Computed properties of K2CaH2I2 (P4/mmm)

K2CaH2I2 was modelled from K2CaH2Br2 (P4/mmm; itself a randomly generated crystal) by replacing Br by I.

Method
ABINIT relaxed the cell in PBE+D3(BJ), with PseudoDojo v0.4.1 norm-conserving pseudopotentials, a 39 Ha cutoff and 0.02 eV Gaussian smearing. That geometry also served for the hybrid HSE06@PBE (GPAW). A copy was also relaxed with the machine-learned potential SevenNet-0+D3(BJ).

Computing times, on virtual CPUs of a shared server
Method | k-points | One run
PBE+D3(BJ) (ABINIT) | 6×6×3 | 2.8 min on 6 CPUs
MS2 (VASP) | 6×6×3 | not given
HSE06@PBE (GPAW) | 3×3×2 | not given
SevenNet-0+D3(BJ) | n/a | under 1 s on 1 CPU
One run is the wall time to compute the 7-atom cell from scratch, at fixed geometry with those k-points, plus any analysis of its bands, orbitals and charges, which differs between methods.

A machine-learned potential finds that this structure, once disturbed, distorts and gains at least 33 meV per atom. The HSE06@PBE k-mesh misses a band edge, which was reached by a step of 0.58 eV along the PBE+D3(BJ) bands. Spin-orbit coupling is left out of the properties listed below, though the crystal holds I. The formation energy's elemental references include the I2 molecule.

Structure
The crystal is tetragonal (P4/mmm). Its primitive cell in POSCAR format:
K2CaH2I2
1.0
4.6436 0 0
0 4.6436 0
0 0 10.3324
H K Ca I
2 2 1 2
Direct
0.5 0 0.5
0 0.5 0.5
0.5 0.5 0.2952
0.5 0.5 0.7048
0 0 0.5
0 0 0.1996
0 0 0.8004

Stability
At 0 K, PBE+D3(BJ) in the program GPAW finds no imaginary vibration at the zone centre, though SevenNet-0+D3(BJ) finds almost no stiffness against one strain.

Properties
Property | Method and value
Band gap (eV) | PBE+D3(BJ) gives 3.49, HSE06@PBE gives 4.71
Formation energy (eV/atom) | PBE+D3(BJ) gives −1.113, SevenNet-0+D3(BJ) gives −1.142
Volume per atom (Å³) | PBE+D3(BJ) gives 31.83, SevenNet-0+D3(BJ) gives 31.44
Highest TO phonon at Γ (cm⁻¹) | SevenNet-0+D3(BJ) gives 1034

In PBE+D3(BJ) the valence edge is mainly I p and H s; the conduction edge is mainly Ca d.